Relaxed point defects in AgGaSeS (Cc)

Each is one defect in a periodic cell, named by the atoms that it adds and removes. Nearby atoms may have rearranged, and its site needn't be the most stable one. Unless it was free, the lattice is the bulk crystal's, which may come from another functional.

S in place of one Ag atom (Ag11Ga12S13Se12, charge +1), relaxed in r2SCAN:
48
Lattice="-4.079 8.3378 5.3275 8.3939 -4.1689 5.3406 8.3153 8.3378 0.0087" pbc="T T T"
Se 8.637 7.172 1.1
Se 4.432 3.045 1.327
Ag 6.41 7.029 2.468
Ga 10.471 7.227 2.638
Ga 6.425 3.135 2.685
Ga 2.213 7.299 2.715
Ga 6.326 11.359 2.688
Ag 2.308 2.922 2.867
Se 6.524 9.333 3.898
S 6.236 13.264 3.942
Se 6.512 1.111 3.992
S 6.214 5.01 3.994
Se 2.324 5.296 4.038
Se 10.567 5.257 4.017
S 10.347 9.073 4.027
S 1.963 9.18 4.022
S 10.422 0.947 4.052
S 8.558 -2.209 5.213
Ag 4.206 9.487 5.221
Ag 4.168 1.25 5.298
Ga 8.519 1.188 5.291
Ag 12.606 1.24 5.345
Ga 4.357 5.148 5.345
Ga 12.594 5.094 5.309
Ag -0.02 5.358 5.318
Ga 8.477 9.295 5.331
Ga 4.354 13.418 5.324
Ag 8.29 5.408 5.353
Ga 0.246 9.293 5.523
Se 12.854 7.172 6.535
Se 4.452 7.207 6.615
Se 8.643 11.327 6.579
S 8.573 -0.74 6.689
Se 8.564 3.094 6.749
S 4.201 3.319 6.732
S 4.199 11.565 6.659
S 12.478 3.318 6.762
S 0.053 7.418 6.768
S 8.332 7.484 6.76
Ag 10.601 7.094 7.945
Ag 6.386 11.361 7.929
Ga 6.405 7.473 7.978
Ga 10.59 11.423 8.007
Ag 6.302 3.066 8.135
Ag 2.243 7.04 8.069
Se 10.761 9.384 9.28
S 10.37 13.231 9.358
Se 6.473 5.486 9.519

S in place of one Ga atom (Ag12Ga11S13Se12, charge +1), loosely relaxed in r2SCAN:
48
Lattice="-4.079 8.3378 5.3275 8.3939 -4.1689 5.3406 8.3153 8.3378 0.0087" pbc="T T T"
Se 4.412 3.061 1.289
Se 8.47 7.226 1.47
S 6.703 11.484 2.49
Ag 2.19 3.004 2.708
Ga 6.381 3.119 2.685
Ag 6.124 7.012 2.656
Ga 2.191 7.331 2.667
Ga 10.538 7.369 2.703
Se 6.589 9.521 3.794
Se 6.487 1.081 3.993
Se 2.318 5.323 3.987
Se 10.66 5.344 3.999
S 2.071 9.2 4.005
S 6.228 4.957 4.061
S 10.434 9.225 4.07
S 6.218 13.538 4.239
Ag 8.454 -3.214 5.184
Ag 4.306 9.607 5.215
Ga 8.497 1.036 5.293
Ag 12.574 1.225 5.295
Ga 4.323 5.171 5.316
Ga 12.652 5.179 5.329
Ga 0.194 9.371 5.329
Ga 8.552 9.408 5.34
Ag 8.387 5.294 5.369
Ag 0.074 5.413 5.416
Ga 4.339 13.573 5.432
Ag 4.239 1.092 5.451
Se 4.494 7.263 6.535
S 8.49 -1.053 6.573
S 8.291 7.516 6.613
Se 8.56 2.967 6.704
S 4.137 3.336 6.673
S 12.454 3.324 6.682
Se 12.752 7.132 6.732
S 0.024 7.563 6.727
Se 8.58 11.387 6.682
S 4.179 11.652 6.71
Ag 2.241 7.132 7.915
Ag 10.383 7.178 7.992
Ga 6.435 7.357 7.964
Ga 10.597 11.498 8.017
Ag 6.205 2.959 8.054
Ag 6.304 11.341 8.056
Se 6.64 5.328 9.234
Se 10.782 9.483 9.313
S 10.453 13.38 9.344
S 6.312 9.173 9.374

Se in place of one Ag atom (Ag11Ga12S12Se13, charge +1), loosely relaxed in r2SCAN:
48
Lattice="-4.079 8.3378 5.3275 8.3939 -4.1689 5.3406 8.3153 8.3378 0.0087" pbc="T T T"
Se 8.638 7.139 1.148
Se 4.42 3.038 1.312
Ag 6.414 7.046 2.508
Ga 6.41 3.13 2.682
Ga 10.489 7.235 2.66
Ga 2.222 7.301 2.707
Ga 6.341 11.396 2.701
Ag 2.25 2.922 2.8
Se 6.532 9.362 3.914
Se 6.494 1.121 4.004
S 6.216 5.002 3.995
Se 2.332 5.288 4.018
Se 10.607 5.254 4.021
S 10.354 9.094 4.026
S 1.983 9.178 4.02
S 6.237 13.273 3.987
S 10.406 0.901 4.065
Se 8.43 -2.297 5.143
Ag 4.21 9.497 5.221
Ag 4.158 1.242 5.31
Ga 8.502 1.183 5.299
Ag 12.585 1.241 5.338
Ga 4.355 5.146 5.334
Ag 0.013 5.347 5.327
Ag 8.309 5.433 5.322
Ga 8.487 9.311 5.34
Ga 12.604 5.115 5.36
Ga 4.365 13.405 5.354
Ga 0.231 9.293 5.487
Se 4.476 7.203 6.59
Se 12.842 7.186 6.573
Se 8.649 11.333 6.612
Se 8.594 3.119 6.709
S 4.215 3.319 6.733
S 4.2 11.552 6.682
S 8.478 -0.685 6.756
S 12.504 3.314 6.767
S 0.043 7.427 6.751
S 8.341 7.493 6.754
Ag 2.248 7.117 8.002
Ag 10.579 7.113 7.969
Ga 6.417 7.433 7.981
Ag 6.384 11.329 7.964
Ga 10.622 11.412 8.007
Ag 6.341 2.995 8.093
Se 10.769 9.403 9.312
S 10.353 13.285 9.315
Se 6.516 5.402 9.436

Se in place of one Ga atom (Ag12Ga11S12Se13, charge +1), loosely relaxed in r2SCAN:
48
Lattice="-4.079 8.3378 5.3275 8.3939 -4.1689 5.3406 8.3153 8.3378 0.0087" pbc="T T T"
Se 4.417 3.052 1.292
Se 8.511 7.244 1.358
Ag 6.228 7.025 2.648
Ag 2.173 2.975 2.679
Ga 6.379 3.137 2.683
Ga 2.216 7.321 2.669
Ga 10.532 7.341 2.68
Se 6.473 11.524 2.68
Se 6.524 1.108 3.972
Se 2.352 5.304 3.973
Se 10.648 5.313 3.97
S 2.07 9.166 4.036
S 10.379 9.189 4.041
Se 6.482 9.348 4.008
S 6.226 4.97 4.061
S 6.216 13.519 4.16
Ag 8.39 -3.022 5.254
Ga 8.545 1.051 5.278
Ag 4.225 1.218 5.306
Ag 12.561 1.222 5.33
Ga 12.64 5.134 5.301
Ga 4.335 5.178 5.338
Ag 8.381 5.351 5.341
Ga 0.187 9.36 5.339
Ag 0.104 5.417 5.36
Ga 8.527 9.332 5.376
Ag 4.203 9.555 5.366
Ga 4.278 13.563 5.4
S 8.525 -0.887 6.559
Se 4.478 7.208 6.632
Se 12.71 7.193 6.608
Se 8.62 11.379 6.623
Se 8.623 3.018 6.652
S 4.171 3.329 6.689
S 12.494 3.333 6.707
S 0.023 7.528 6.714
S 8.341 7.475 6.696
S 4.184 11.683 6.71
Ag 6.322 3.006 7.979
Ag 2.189 7.126 7.972
Ag 10.465 7.106 8.015
Ga 6.458 7.332 8.003
Ag 6.352 11.329 7.972
Ga 10.607 11.486 7.997
Se 6.613 5.312 9.292
S 6.347 9.205 9.326
Se 10.754 9.463 9.29
S 10.448 13.344 9.344

Ag in place of one S atom (Ag13Ga12S11Se12, charge +1), relaxed in r2SCAN:
48
Lattice="-4.079 8.3378 5.3275 8.3939 -4.1689 5.3406 8.3153 8.3378 0.0087" pbc="T T T"
Se 4.492 3.102 1.217
Ag 0.35 3.022 1.406
Se 8.504 7.107 1.377
Ga 2.208 7.325 2.641
Ga 6.423 11.54 2.606
Ga 6.433 3.182 2.674
Ag 6.203 7.176 2.747
Ga 10.537 7.283 2.661
Ag 2.694 2.908 3.038
Se 6.469 1.168 4.008
S 6.219 5.025 4.039
Se 2.315 5.316 3.987
Se 10.645 5.304 4.019
S 10.295 9.147 4.004
S 2.05 9.181 3.996
Se 6.486 9.519 3.956
S 6.195 13.387 3.972
Ag 8.397 -3.414 5.058
Ag 12.504 1.302 5.218
Ag 4.135 1.225 5.297
Ga 4.331 5.188 5.34
Ag -0.017 5.399 5.293
Ag 4.19 9.524 5.312
Ga 4.326 13.472 5.307
Ga 8.457 0.978 5.373
Ga 12.644 5.192 5.362
Ag 8.35 5.374 5.374
Ga 0.212 9.351 5.355
Ga 8.434 9.361 5.355
Se 8.604 3.022 6.646
Se 4.452 7.216 6.631
Se 12.799 7.231 6.629
Se 8.619 11.4 6.606
S 4.177 3.339 6.694
S 12.497 3.334 6.704
S 0.022 7.501 6.694
S 8.324 7.514 6.707
S 4.224 11.637 6.684
Ag 6.331 3.066 8.024
Ag 10.503 7.14 7.974
Ag 2.186 7.214 8.004
Ga 6.432 7.386 7.989
Ag 6.383 11.342 7.998
Ga 10.594 11.504 7.983
Se 10.736 9.479 9.281
S 10.413 13.384 9.319
Se 6.598 5.397 9.355
S 6.259 9.214 9.356

Ag in place of one S atom (Ag13Ga12S11Se12, charge +3), loosely relaxed in r2SCAN:
48
Lattice="-4.079 8.3378 5.3275 8.3939 -4.1689 5.3406 8.3153 8.3378 0.0087" pbc="T T T"
Se 4.343 3.078 1.26
Se 8.473 7.191 1.44
Ga 6.307 3.098 2.609
Ag 6.086 6.858 2.617
Ag 0.028 4.944 2.745
Ga 10.531 7.33 2.695
Ga 2.267 7.459 2.655
Ag 2.459 3.031 3.08
Ga 5.623 11.272 3.165
Se 6.691 9.311 3.754
Se 6.558 1.068 3.9
Se 10.695 5.271 3.935
Se 2.379 5.43 4.01
S 6.263 4.887 4.078
S 2.135 9.234 4.073
S 10.385 9.174 4.07
S 6.168 13.222 4.161
Ga 8.674 1.65 4.74
Ag 4.482 9.592 5.135
Ag 4.272 1.329 5.24
Ag 8.426 5.475 5.232
Ga 12.672 5.217 5.313
Ga 0.2 9.376 5.317
Ag 12.783 1.292 5.396
Ga 4.419 5.194 5.388
Ga 8.518 9.377 5.382
Ga 4.237 13.544 5.482
Ag 0.114 5.347 5.567
Se 4.469 7.282 6.579
Se 12.74 7.291 6.559
Se 8.577 3.038 6.67
S 4.111 3.348 6.69
S 12.487 3.396 6.673
S 8.347 7.508 6.666
S -0.005 7.554 6.699
Se 8.53 11.349 6.729
S 4.167 11.594 6.692
Ag 2.175 7.066 7.87
Ag 10.456 7.083 7.934
Ga 6.451 7.329 7.916
Ga 10.556 11.508 8.044
Ag 6.121 2.845 8.095
Ag 6.232 11.17 8.122
Se 6.723 5.273 9.142
Se 10.817 9.433 9.245
S 10.485 13.385 9.363
S 6.501 9.058 9.467
Ag 4.486 4.778 10.2

Ag in place of one S atom (Ag13Ga12S11Se12, charge -1), relaxed in r2SCAN:
48
Lattice="-4.079 8.3378 5.3275 8.3939 -4.1689 5.3406 8.3153 8.3378 0.0087" pbc="T T T"
Se 4.388 3.118 1.165
Se 8.529 7.397 1.259
Ag 0.39 4.238 2.023
Ga 6.334 3.232 2.62
Ga 2.183 7.343 2.625
Ag 6.311 7.259 2.693
Ga 10.479 7.286 2.66
Ga 6.676 11.31 2.775
Ag 2.63 2.825 3.026
Se 6.408 1.259 3.937
S 6.178 5.069 3.998
Se 2.318 5.309 4.002
Se 10.647 5.295 4.022
S 1.99 9.172 4.019
S 6.055 13.347 4.024
S 14.605 5.049 4.136
S 10.357 9.068 4.111
Se 6.386 9.384 4.276
Ga 8.539 0.329 4.807
Ag 12.293 1.301 5.208
Ag -0.121 5.444 5.195
Ga 0.109 9.327 5.331
Ag 4.19 1.111 5.436
Ga 4.341 5.127 5.378
Ag 8.311 5.094 5.379
Ga 12.669 5.206 5.375
Ga 8.467 9.245 5.431
Ga 4.257 13.648 5.352
Ag 4.015 9.532 5.475
Ag 8.273 -2.114 5.667
Se 8.781 11.395 6.513
Se 8.682 2.726 6.592
S 12.496 3.323 6.714
Se 4.454 7.133 6.681
S 8.444 7.311 6.681
S 0.009 7.487 6.718
S 4.138 11.769 6.681
S 4.257 3.294 6.756
Se 12.909 7.131 6.765
Ag 6.463 11.564 7.719
Ga 6.547 7.278 7.932
Ag 10.613 7.202 8.048
Ga 10.656 11.555 8.043
Ag 6.519 3.06 8.091
Ag 2.166 7.197 8.096
S 6.343 9.318 8.912
Se 6.451 5.366 9.435
Se 10.638 9.544 9.353

Ag in place of one Se atom (Ag13Ga12S12Se11, charge +1), relaxed in r2SCAN:
48
Lattice="-4.079 8.3378 5.3275 8.3939 -4.1689 5.3406 8.3153 8.3378 0.0087" pbc="T T T"
Se 4.435 3.068 1.309
Se 8.544 7.229 1.314
S -0.026 3.313 1.435
Ag 6.201 6.772 2.395
Ag 2.166 2.959 2.667
Ga 6.418 3.109 2.691
Ga 2.213 7.338 2.68
Ga 10.549 7.325 2.684
Ga 6.42 11.438 2.774
Se 6.522 1.087 3.994
Se 2.39 5.32 3.966
Se 10.687 5.298 3.97
S 1.98 9.24 3.954
Ag 6.275 9.178 3.97
S 10.39 9.175 4.036
S 10.41 0.846 4.079
S 6.3 4.954 4.07
S 6.235 13.335 4.072
Ag 8.351 -2.906 5.338
Ag 4.217 1.227 5.341
Ga 4.373 5.16 5.311
Ga 12.691 5.256 5.305
Ag 0.093 5.422 5.327
Ga 0.135 9.385 5.339
Ga 8.468 9.396 5.275
Ga 4.334 13.521 5.333
Ga 8.506 0.977 5.369
Ag 12.565 1.289 5.406
Ag 8.457 5.359 5.411
Ag 3.883 9.531 5.502
Se 4.584 7.255 6.523
Se 8.646 11.402 6.601
Se 8.632 3.012 6.657
S 4.225 3.35 6.714
Se 12.846 7.226 6.68
S 0.032 7.535 6.691
S 8.339 7.532 6.655
S 4.238 11.66 6.709
S 12.523 3.444 6.753
Ag 2.279 7.166 7.877
Ag 10.51 7.205 7.926
Ga 6.505 7.365 8.016
Ag 6.411 11.274 7.992
Ga 10.629 11.517 7.989
Ag 6.374 2.96 8.054
Se 6.557 5.329 9.298
Se 10.736 9.498 9.311
S 10.48 13.397 9.316

Ag in place of one Se atom (Ag13Ga12S12Se11, charge +3), relaxed in r2SCAN:
48
Lattice="-4.079 8.3378 5.3275 8.3939 -4.1689 5.3406 8.3153 8.3378 0.0087" pbc="T T T"
Se 8.66 7.196 1.224
Se 4.376 3.035 1.303
S 4.172 7.603 1.501
Ag 6.387 6.958 2.4
Ag 8.261 9.482 2.58
Ga 6.354 3.132 2.684
Ga 10.627 7.129 2.667
Ga 2.231 7.355 2.719
Ag 2.244 3.01 2.812
Se 6.513 1.113 3.988
S 6.204 5.007 3.982
Se 10.67 5.161 3.982
Se 2.356 5.339 4.025
S 10.337 9.067 4.024
S 1.942 9.266 3.96
S 6.196 13.261 4.179
Ag 8.282 -2.652 5.124
Ga 8.554 1.11 5.25
Ag 8.359 5.133 5.221
Ag 4.218 1.324 5.306
Ga 12.655 5.144 5.327
Ga 4.363 5.171 5.339
Ag 0.078 5.445 5.291
Ga 0.114 9.341 5.355
Ga 4.212 13.413 5.352
Ag 12.524 1.3 5.51
Ag 3.724 9.458 5.622
Ga 9.135 9.116 5.943
Se 4.57 7.226 6.565
S 8.21 7.247 6.607
Se 12.584 7.245 6.583
Se 8.701 11.308 6.611
Se 8.624 2.992 6.716
S 4.231 3.349 6.748
S 0.088 7.485 6.728
S 4.197 11.61 6.734
S 8.258 -0.716 6.794
Ga 14.523 7.934 7.64
Ag 2.324 7.198 7.903
Ag 6.414 11.208 7.93
Ag 10.306 7.282 7.97
Ga 10.658 11.559 8.045
Ag 6.364 2.872 8.089
Ga 6.43 7.29 8.085
Se 6.509 5.254 9.347
Se 10.663 9.512 9.342
S 10.422 13.425 9.33
S 6.386 9.162 9.396

Ag in place of one Se atom (Ag13Ga12S12Se11, charge -1), relaxed in r2SCAN:
48
Lattice="-4.079 8.3378 5.3275 8.3939 -4.1689 5.3406 8.3153 8.3378 0.0087" pbc="T T T"
Se 4.433 3.016 1.335
Se 8.568 7.321 1.364
S -0.218 3.338 1.542
Ag 6.173 6.702 2.321
Ag 2.023 2.875 2.614
Ga 6.465 3.098 2.659
Ga 2.226 7.314 2.682
Ga 10.63 7.345 2.691
Ga 5.956 11.339 2.875
Ag 6.53 9.081 3.802
Se 6.607 1.07 3.93
Se 2.428 5.271 3.926
Se 10.648 5.25 3.893
S 10.55 9.141 4.044
S 6.183 13.417 4.014
S 10.41 0.797 4.104
S 6.313 4.94 4.056
S 2.067 9.103 4.108
Ag 4.287 10.17 4.75
Ag 4.35 1.503 5.231
Ga 8.487 8.954 5.24
Ag 0.07 5.21 5.312
Ga 4.395 5.27 5.331
Ga 12.623 5.316 5.267
Ag 8.243 -2.816 5.391
Ga 8.517 0.902 5.436
Ag 12.578 1.256 5.417
Ag 8.435 5.43 5.389
Ga 0.15 9.328 5.353
Ga 4.389 13.652 5.374
Se 4.693 7.405 6.422
Se 12.696 7.41 6.411
Se 8.712 11.191 6.523
Se 8.673 3.015 6.621
S 0.071 7.419 6.632
S 4.239 3.47 6.749
S 12.506 3.474 6.712
S 4.272 11.74 6.7
S 8.56 7.34 6.985
Ag 2.406 7.155 7.776
Ag 6.505 11.193 7.945
Ag 6.428 3.031 8.029
Ga 6.548 7.297 8.023
Ga 10.583 11.542 7.958
Ag 10.772 7.119 8.167
S 10.436 13.429 9.293
Se 6.501 5.31 9.404
Se 10.778 9.558 9.361

Ag in place of one Se atom (Ag13Ga12S12Se11, charge +2, atomic moments summing to 0.7 μB), loosely relaxed in r2SCAN:
48
Lattice="-4.079 8.3378 5.3275 8.3939 -4.1689 5.3406 8.3153 8.3378 0.0087" pbc="T T T"
Se 4.407 3.058 1.265
Se 8.602 7.215 1.328
Ag 6.271 6.971 2.509
Ag 2.154 3.023 2.615
Ga 6.371 3.145 2.659
Ga 2.219 7.321 2.676
Ga 10.638 7.257 2.689
Ga 6.348 11.502 2.707
Ag 7.783 9.383 3.001
Se 6.491 1.111 3.945
S 6.25 4.986 4.027
Se 2.362 5.31 3.983
Se 10.682 5.27 4.01
S 1.977 9.215 3.957
S 10.411 9.174 3.99
S 6.198 13.33 4.087
Ga 8.5 1.056 5.264
Ag 4.231 1.23 5.33
Ga 4.357 5.162 5.319
Ga 12.694 5.197 5.334
Ag 0.064 5.402 5.293
Ga 0.128 9.357 5.322
Ga 4.271 13.469 5.316
Ag 8.352 -2.878 5.396
Ag 12.501 1.284 5.397
Ag 8.383 5.304 5.36
Ga 8.61 9.323 5.468
Ag 3.822 9.495 5.57
Se 4.562 7.222 6.554
Se 12.787 7.225 6.641
Se 8.658 11.402 6.616
S 8.339 -0.756 6.717
Se 8.627 3.011 6.652
S 4.221 3.326 6.708
S 8.342 7.441 6.683
S 0.08 7.498 6.687
S 4.217 11.649 6.711
S 12.534 3.397 6.771
Ag 2.298 7.137 7.915
Ag 6.373 2.939 8.035
Ag 10.523 7.174 7.973
Ga 6.467 7.328 8.026
Ag 6.411 11.308 7.972
Ga 10.656 11.517 8.02
Se 6.531 5.298 9.313
S 6.331 9.202 9.345
Se 10.689 9.488 9.323
S 10.488 13.38 9.353

Ag in place of one Ga atom (Ag13Ga11S12Se12, charge -2), loosely relaxed in r2SCAN:
48
Lattice="-4.079 8.3378 5.3275 8.3939 -4.1689 5.3406 8.3153 8.3378 0.0087" pbc="T T T"
Se 4.427 3.051 1.309
Se 8.452 7.298 1.38
Ag 2.136 2.994 2.635
Ga 6.405 3.15 2.685
Ga 2.221 7.323 2.67
Ga 10.477 7.368 2.678
Ag 6.444 11.571 2.655
Ag 6.169 7.128 2.77
Se 10.6 5.266 3.855
Se 6.575 1.155 3.99
Se 2.354 5.31 4.003
S 10.339 9.197 4.026
S 6.215 4.982 4.068
S 2.093 9.139 4.091
Se 6.484 9.356 4.073
S 6.243 13.521 4.187
Ag 8.316 -2.96 5.247
Ga 8.633 0.975 5.298
Ag 4.224 1.155 5.284
Ag 12.572 1.207 5.307
Ga 12.544 5.216 5.303
Ag 8.405 5.346 5.339
Ga 8.433 9.243 5.33
Ga 4.336 5.16 5.372
Ag 0.082 5.436 5.403
Ga 0.191 9.356 5.351
Ag 4.265 9.545 5.403
Ga 4.384 13.647 5.364
S 8.543 -0.846 6.527
Se 12.675 7.177 6.536
Se 8.641 3.008 6.642
Se 8.683 11.332 6.555
S 4.179 3.287 6.683
S 12.462 3.329 6.672
Se 4.46 7.155 6.714
S 4.147 11.73 6.672
S 8.395 7.43 6.754
S 0.023 7.562 6.769
Ag 6.37 11.322 7.789
Ag 6.317 2.975 8.012
Ag 10.563 7.061 8.012
Ga 6.497 7.327 8.008
Ga 10.593 11.444 7.992
Ag 2.174 7.13 8.082
S 6.389 9.261 9.235
Se 6.627 5.31 9.305
Se 10.782 9.453 9.307
S 10.386 13.286 9.342

Ag in place of one Ga atom (Ag13Ga11S12Se12, charge -1, atomic moments summing to 0.8 μB), loosely relaxed in r2SCAN:
48
Lattice="-4.079 8.3378 5.3275 8.3939 -4.1689 5.3406 8.3153 8.3378 0.0087" pbc="T T T"
Se 4.436 3.055 1.313
Se 8.476 7.275 1.348
Ag 2.174 2.994 2.655
Ga 6.419 3.142 2.683
Ag 6.21 7.098 2.72
Ga 2.226 7.327 2.677
Ga 10.491 7.344 2.664
Ag 6.412 11.528 2.699
Se 10.621 5.266 3.875
Se 6.567 1.15 4.018
Se 2.356 5.318 4.012
S 10.339 9.184 4.021
Se 6.468 9.32 4.045
S 6.235 4.982 4.057
S 2.094 9.175 4.059
S 6.232 13.541 4.126
Ag 8.334 -2.927 5.28
Ga 8.615 0.976 5.343
Ag 4.189 1.144 5.276
Ag 12.566 1.21 5.314
Ga 12.573 5.189 5.305
Ag 8.417 5.339 5.341
Ga 8.438 9.269 5.331
Ga 0.202 9.364 5.349
Ga 4.367 13.622 5.326
Ga 4.35 5.156 5.353
Ag 0.053 5.43 5.381
Ag 4.255 9.493 5.421
S 8.533 -0.847 6.61
Se 12.682 7.174 6.551
Se 8.665 11.345 6.56
S 4.161 11.711 6.648
Se 8.642 3.019 6.656
S 4.183 3.285 6.672
S 12.478 3.328 6.688
Se 4.457 7.154 6.709
S 8.357 7.443 6.732
S 0.032 7.551 6.748
Ag 6.358 11.316 7.82
Ag 6.327 3.038 8.005
Ag 10.527 7.086 7.961
Ga 6.48 7.343 8.024
Ga 10.598 11.462 7.984
Ag 2.171 7.148 8.084
Se 6.614 5.33 9.327
S 6.365 9.255 9.274
Se 10.759 9.456 9.285
S 10.413 13.304 9.348

Ga in place of one S atom (Ag12Ga13S11Se12, charge +1), relaxed in r2SCAN:
48
Lattice="-4.079 8.3378 5.3275 8.3939 -4.1689 5.3406 8.3153 8.3378 0.0087" pbc="T T T"
Se 4.428 3.089 1.261
Se 8.529 7.162 1.421
Ga 2.217 7.358 2.633
Ga 6.39 3.201 2.707
Ga 10.559 7.336 2.708
Ag 6.239 7.28 2.775
Ag 2.374 3.013 2.878
Ga 6.461 11.315 2.885
S 6.17 5.065 4.022
Se 2.271 5.351 4.006
S 2.007 9.217 3.977
S 10.332 9.213 4.025
S 6.166 13.368 3.992
Se 6.534 1.221 4.066
S 14.542 5.1 4.052
Se 10.665 5.379 4.092
Se 6.373 9.412 4.307
Ga 8.741 1.009 5.144
Ag 8.413 -3.213 5.234
Ag 12.441 1.24 5.273
Ag -0.092 5.427 5.327
Ga 4.321 13.516 5.341
Ag 4.167 1.117 5.364
Ga 4.313 5.151 5.355
Ga 12.676 5.198 5.415
Ag 8.293 5.296 5.363
Ga 8.487 9.325 5.434
Ga 0.184 9.364 5.356
Ag 3.961 9.467 5.509
Se 8.642 2.968 6.62
Se 8.737 11.425 6.582
Ga 8.488 -0.878 6.704
S 4.221 3.298 6.705
S 12.522 3.313 6.717
Se 4.433 7.14 6.706
Se 12.902 7.185 6.738
S 8.424 7.432 6.711
S 0.029 7.521 6.709
S 4.17 11.678 6.701
Ag 6.439 11.656 7.812
Ga 6.494 7.408 7.927
Ag 6.394 3.086 8.036
Ag 10.592 7.252 8.029
Ga 10.659 11.55 8.026
Ag 2.152 7.306 8.076
S 6.414 9.399 9.04
Se 6.569 5.428 9.359
Se 10.721 9.552 9.355

Ga in place of one S atom (Ag12Ga13S11Se12, charge +3), loosely relaxed in r2SCAN:
48
Lattice="-4.079 8.3378 5.3275 8.3939 -4.1689 5.3406 8.3153 8.3378 0.0087" pbc="T T T"
Ga 0.808 2.582 1.171
Se 4.402 3.121 1.153
Se 8.462 7.18 1.502
Ga 6.313 3.187 2.614
Ag 6.03 6.932 2.65
Ga 10.551 7.31 2.723
Ga 2.181 7.36 2.651
Ag 2.617 2.886 2.995
Ga 5.693 11.415 3.182
Se 6.713 9.402 3.736
Se 6.517 1.132 3.876
Se 2.305 5.314 3.935
S 14.518 5.071 4.042
Se 10.667 5.28 3.988
S 6.233 4.954 4.088
S 10.413 9.137 4.145
S 2.125 9.174 4.055
S 6.219 13.361 4.149
S 10.46 0.699 4.219
Ga 8.585 1.744 4.824
Ag 4.476 9.664 5.123
Ag 4.314 1.393 5.307
Ag 12.716 1.395 5.279
Ga 4.309 5.257 5.307
Ga 0.231 9.344 5.313
Ga 12.639 5.239 5.363
Ag 0.121 5.362 5.424
Ag 8.415 5.39 5.393
Ga 8.497 9.404 5.418
Ga 4.311 13.576 5.426
Se 4.44 7.33 6.545
Se 12.751 7.326 6.598
S 4.075 3.438 6.698
S 12.435 3.399 6.695
S -0.009 7.531 6.692
S 8.32 7.527 6.703
Se 8.479 11.391 6.738
S 4.176 11.646 6.692
Se 8.485 3.06 6.757
Ag 2.181 7.096 7.869
Ga 6.4 7.357 7.911
Ag 6.094 2.9 8.046
Ag 10.456 7.075 7.969
Ga 10.52 11.527 8.024
Ag 6.207 11.171 8.179
Se 6.652 5.319 9.219
Se 10.82 9.472 9.251
Ag 4.393 4.795 10.305

Ga in place of one S atom (Ag12Ga13S11Se12, charge -1), loosely relaxed in r2SCAN:
48
Lattice="-4.079 8.3378 5.3275 8.3939 -4.1689 5.3406 8.3153 8.3378 0.0087" pbc="T T T"
Ag 0.463 1.122 0.313
Se 4.358 3.097 1.115
Se 8.475 7.162 1.58
Ag 2.075 2.407 2.273
Ga 6.271 3.202 2.581
Ga 2.178 7.263 2.576
Ga 10.58 7.321 2.759
Ag 6.132 7.353 2.906
Ga 6.452 11.606 2.86
Se 2.302 5.125 3.732
Se 6.433 1.19 3.834
S 6.163 5.02 3.992
Se 10.802 5.296 4.017
S 2.061 9.088 3.991
S 14.753 5.068 4.236
S 10.497 9.104 4.203
S 6.158 13.484 4.199
Se 6.465 9.576 4.252
Ag 12.372 1.297 5.139
Ga 8.476 1.008 5.171
Ga 4.242 5.106 5.235
Ag 8.397 5.45 5.215
Ga 0.162 9.342 5.24
Ag 0.162 5.421 5.273
Ga 12.775 5.208 5.439
Ga 8.553 9.377 5.407
Ag 4.07 9.493 5.445
Ag 4.394 1.102 5.5
Ga 4.279 13.595 5.452
Se 8.659 3.111 6.464
Se 4.385 7.101 6.601
Ga 8.357 -0.805 6.684
S 4.182 3.326 6.691
S 12.522 3.289 6.695
S 0.001 7.527 6.671
S 8.354 7.486 6.689
Se 8.749 11.445 6.661
S 4.13 11.681 6.694
Se 12.772 7.147 6.845
Ag 6.423 2.814 7.826
Ag 6.375 11.484 7.843
Ga 6.42 7.315 7.914
Ag 2.117 7.074 8.019
Ag 10.436 7.132 8.067
Ga 10.688 11.591 8.11
Se 6.653 5.226 9.109
S 6.253 9.268 9.076
Se 10.74 9.532 9.347

Ga in place of one S atom (Ag12Ga13S11Se12, charge -3), relaxed in r2SCAN:
48
Lattice="-4.079 8.3378 5.3275 8.3939 -4.1689 5.3406 8.3153 8.3378 0.0087" pbc="T T T"
Se 4.419 3.064 1.264
Ga 0.299 3.102 1.391
Se 8.49 7.199 1.377
Ga 2.153 7.343 2.627
Ga 6.56 11.483 2.559
Ga 6.38 3.151 2.673
Ga 10.515 7.305 2.681
Ag 2.282 2.7 2.771
Ag 6.203 7.218 2.76
Se 2.328 5.247 3.849
Se 10.697 5.251 3.921
Se 6.567 1.201 4
S 6.176 5.028 4.01
S 2.081 9.152 4.073
Se 6.398 9.461 4.097
S 6.115 13.345 4.052
S 10.453 8.99 4.216
Ag 0.016 5.518 5.147
Ag 8.376 5.517 5.223
Ag 8.46 -3.041 5.288
Ag 12.46 1.237 5.304
Ga 4.272 5.22 5.326
Ga 8.44 9.33 5.289
Ga 0.159 9.372 5.309
Ag 4.366 1.18 5.421
Ga 12.649 5.218 5.375
Ga 4.3 13.54 5.363
Ga 8.619 0.917 5.466
Ag 4.158 9.447 5.499
Se 8.723 11.442 6.425
Se 8.657 3.199 6.511
S 12.475 3.341 6.708
S 4.181 3.353 6.719
S 0.002 7.521 6.686
S 8.311 7.53 6.716
S 4.177 11.669 6.691
Se 4.413 7.152 6.784
Se 12.703 7.155 6.752
Ag 6.469 11.395 7.735
Ag 6.428 2.831 7.898
Ag 10.419 7.113 8.048
Ga 10.569 11.512 7.984
Ag 2.089 7.198 8.116
Ga 6.449 7.403 8.065
Se 6.673 5.263 9.177
S 6.347 9.357 9.196
Se 10.696 9.498 9.327
S 10.464 13.339 9.4
